Relaxed crystal structures

Sr2Mg12Pb7 (P-3), relaxed in r2SCAN:
{"group": "P-3", "cell": {"a": 11.793, "c": 4.631}, "sites": [["Sr", "2d", "1/3", "2/3", 0.2442], ["Mg", "6g", 0.0458, 0.4268, 0.7509], ["Mg", "6g", 0.1097, 0.2598, 0.2435], ["Pb", "1a", 0, 0, 0], ["Pb", "6g", 0.1258, 0.7065, 0.7431]]}

Sr9Rh2Ag4 (P-1), relaxed in r2SCAN:
{"group": "P-1", "cell": {"a": 8.31, "b": 8.335, "c": 8.189, "alpha": 71.82, "beta": 72.86, "gamma": 70.84}, "sites": [["Sr", "1a", 0, 0, 0], ["Sr", "2i", 0.2272, 0.1885, 0.1937], ["Sr", "2i", 0.1709, 0.3791, 0.6693], ["Sr", "2i", 0.6534, 0.1548, 0.3793], ["Sr", "2i", 0.4014, 0.6889, 0.1549], ["Rh", "2i", 0.4039, 0.0397, 0.8636], ["Ag", "2i", 0.8565, 0.415, 0.0377], ["Ag", "2i", 0.0395, 0.8541, 0.4243]]}

Sr3RuCu2 (P63/mcm), relaxed in r2SCAN:
{"group": "P6_3/mcm", "cell": {"a": 7.315, "c": 16.072}, "sites": [["Sr", "12k", 0.6574, 0, 0.1236], ["Cu", "2a", 0, 0, 0.25], ["Cu", "6g", 0.3308, 0, 0.25], ["Ru", "4c", "1/3", "2/3", 0.25]]}

Sr2Mg12Sn7 (I4/mmm), relaxed in r2SCAN:
{"group": "I4/mmm", "cell": {"a": 4.781, "c": 49.509}, "sites": [["Sr", "4e", 0, 0, 0.2235], ["Mg", "8g", 0, 0.5, 0.034], ["Mg", "8g", 0, 0.5, 0.1021], ["Mg", "8g", 0, 0.5, 0.17], ["Sn", "2a", 0, 0, 0], ["Sn", "4e", 0, 0, 0.432], ["Sn", "4e", 0, 0, 0.136], ["Sn", "4e", 0, 0, 0.294]]}

Sr2Mg10Cd2Sn7 (I4mm), relaxed in r2SCAN:
{"group": "I4mm", "cell": {"a": 4.798, "c": 49.413}, "sites": [["Sr", "2a", 0, 0, 0.2235], ["Sr", "2a", 0, 0, 0.7768], ["Cd", "4b", 0, 0.5, 0.0341], ["Mg", "4b", 0, 0.5, 0.9662], ["Mg", "4b", 0, 0.5, 0.1021], ["Mg", "4b", 0, 0.5, 0.8981], ["Mg", "4b", 0, 0.5, 0.1701], ["Mg", "4b", 0, 0.5, 0.8301], ["Sn", "2a", 0, 0, -0.0008], ["Sn", "2a", 0, 0, 0.4322], ["Sn", "2a", 0, 0, 0.5691], ["Sn", "2a", 0, 0, 0.136], ["Sn", "2a", 0, 0, 0.8641], ["Sn", "2a", 0, 0, 0.2941], ["Sn", "2a", 0, 0, 0.7062]]}

Sr2Mg10Hg2Pb7 (I4mm), relaxed in r2SCAN:
{"group": "I4mm", "cell": {"a": 4.877, "c": 49.722}, "sites": [["Sr", "2a", 0, 0, 0.2242], ["Sr", "2a", 0, 0, 0.7834], ["Hg", "4b", 0, 0.5, 0.1767], ["Mg", "4b", 0, 0.5, 0.04], ["Mg", "4b", 0, 0.5, 0.9717], ["Mg", "4b", 0, 0.5, 0.1085], ["Mg", "4b", 0, 0.5, 0.9034], ["Mg", "4b", 0, 0.5, 0.8352], ["Pb", "2a", 0, 0, 0.0059], ["Pb", "2a", 0, 0, 0.4377], ["Pb", "2a", 0, 0, 0.5745], ["Pb", "2a", 0, 0, 0.1409], ["Pb", "2a", 0, 0, 0.8696], ["Pb", "2a", 0, 0, 0.2984], ["Pb", "2a", 0, 0, 0.7146]]}
